Relaxed structures: P-3m1 Ta2C(0001) on P-3m1 CaMg2N2(0001)

4 cells of Ta2C(0001) on 3 of CaMg2N2(0001), with [2-1-10] along [1-100]; the film is strained by −1.7% and −1.7% in the plane and +1.3% along its normal. The learned potential PET-MAD placed the film on the substrate, for up to three pairs of terminations. DFT then relaxed up to 6 Å on each side of the interface, with the rest of the substrate held and the rest of the film rigid, and the same atoms of each slab alone.

The interface (12 C, 9 Ca, 18 Mg, 18 N and 24 Ta atoms), relaxed in r2SCAN+rVV10:
81
Lattice="0 6.1023 0 -5.2847 -3.0511 0 0 0 46.08" pbc="T T F"
Mg -3.523 -2.032 7.122
Mg -1.761 1.019 7.122
Mg 0 4.07 7.122
N -5.284 -1.016 7.714
N -1.761 -1.016 7.714
N -3.522 2.035 7.714
Ca -5.278 -3.047 9.316
Ca -3.517 0.004 9.316
Ca -1.755 3.055 9.316
N -5.284 1.017 10.941
N -1.761 1.017 10.941
N -3.522 4.068 10.941
Mg -5.284 -1.017 11.487
Mg -1.761 -1.017 11.487
Mg -3.523 2.034 11.487
Mg -3.523 -2.034 13.176
Mg -1.762 1.017 13.176
Mg 0 4.068 13.176
N -1.762 -1.017 13.734
N -3.523 2.034 13.734
N 0 2.034 13.734
Ca -3.523 0 15.351
Ca 0 0 15.351
Ca -1.762 3.051 15.351
N -3.523 -2.034 16.967
N -1.762 1.017 16.967
N 0 4.068 16.967
Mg -1.762 -1.017 17.526
Mg -3.523 2.034 17.526
Mg 0 2.034 17.526
Mg -1.754 1.021 19.235
Mg -3.523 4.062 19.235
Mg -0.005 4.073 19.235
N -5.279 -1.013 19.781
N -1.765 -1.014 19.782
N -3.522 2.029 19.782
Ca -5.282 -3.049 21.434
Ca -3.52 0.001 21.385
Ca -1.759 3.053 21.43
N -1.738 1.03 22.933
N -3.52 4.053 22.929
N -0.012 4.082 22.935
Mg -5.232 -0.983 23.651
Mg -1.81 -0.986 23.652
Mg -3.515 1.978 23.651
Ta -3.527 -0.016 26.401
Ta -0.935 1.481 26.396
Ta -3.525 3.094 26.409
Ta -0.842 4.538 26.406
C -4.43 -1.529 27.658
C -1.769 -0.038 27.66
C -4.39 1.52 27.656
C -1.766 3.034 27.653
Ta -2.648 1.504 28.915
Ta -0.008 3.035 28.913
Ta -2.654 4.554 28.918
Ta -0.009 6.083 28.914
Ta -3.526 -0.012 31.377
Ta -0.884 1.513 31.377
Ta -3.526 3.039 31.377
Ta -0.884 4.564 31.377
C -4.407 -1.538 32.651
C -1.765 -0.012 32.651
C -4.407 1.513 32.651
C -1.765 3.039 32.651
Ta -2.644 1.514 33.926
Ta -0.002 3.039 33.926
Ta -2.644 4.565 33.926
Ta -0.002 6.09 33.926
Ta -3.522 -0.014 36.354
Ta -0.879 1.512 36.354
Ta -3.522 3.037 36.354
Ta -0.879 4.563 36.354
C -4.403 -1.538 37.633
C -1.761 -0.013 37.633
C -4.403 1.513 37.633
C -1.761 3.038 37.633
Ta -2.642 1.513 38.922
Ta 0 3.038 38.922
Ta -2.642 4.564 38.922
Ta 0 6.089 38.922

The strained slab of P-3m1 Ta2C(0001) alone (12 C and 24 Ta atoms), relaxed in r2SCAN+rVV10:
36
Lattice="0 6.1023 0 -5.2847 -3.0511 0 0 0 25.6" pbc="T T F"
Ta -3.512 -0.003 6.56
Ta -0.87 1.522 6.56
Ta -3.512 3.048 6.56
Ta -0.87 4.574 6.56
C -4.394 -1.53 7.806
C -1.752 -0.004 7.806
C -4.394 1.521 7.806
C -1.752 3.047 7.806
Ta -5.277 -0.008 9.063
Ta -2.634 1.518 9.063
Ta -5.277 3.043 9.063
Ta -2.634 4.569 9.063
Ta -3.512 -0.004 11.525
Ta -0.87 1.522 11.525
Ta -3.512 3.048 11.525
Ta -0.87 4.573 11.525
C -4.394 -1.529 12.799
C -1.751 -0.003 12.799
C -4.394 1.522 12.799
C -1.751 3.048 12.799
Ta -5.273 -0.003 14.074
Ta -2.631 1.523 14.074
Ta -5.273 3.048 14.074
Ta -2.631 4.574 14.074
Ta -3.508 -0.005 16.502
Ta -0.865 1.521 16.502
Ta -3.508 3.046 16.502
Ta -0.865 4.572 16.502
C -4.389 -1.529 17.781
C -1.747 -0.004 17.781
C -4.389 1.522 17.781
C -1.747 3.047 17.781
Ta -5.27 -0.004 19.07
Ta -2.628 1.522 19.07
Ta -5.27 3.047 19.07
Ta -2.628 4.573 19.07
